Relaxed crystal structures

PbMg2F6 (P-31m), relaxed in r2SCAN:
{"group": "P-31m", "cell": {"a": 5.266, "c": 5.218}, "sites": [["Pb", "1a", 0, 0, 0], ["Mg", "2d", "1/3", "2/3", 0.5], ["F", "6k", 0.3714, 0, 0.2925]]}

PbMg2F6 (P4/mmm), relaxed in r2SCAN:
{"group": "P4/mmm", "cell": {"a": 3.929, "c": 8.053}, "sites": [["Pb", "1a", 0, 0, 0], ["Mg", "2h", 0.5, 0.5, 0.2686], ["F", "1c", 0.5, 0.5, 0], ["F", "1d", 0.5, 0.5, 0.5], ["F", "4i", 0, 0.5, 0.2211]]}
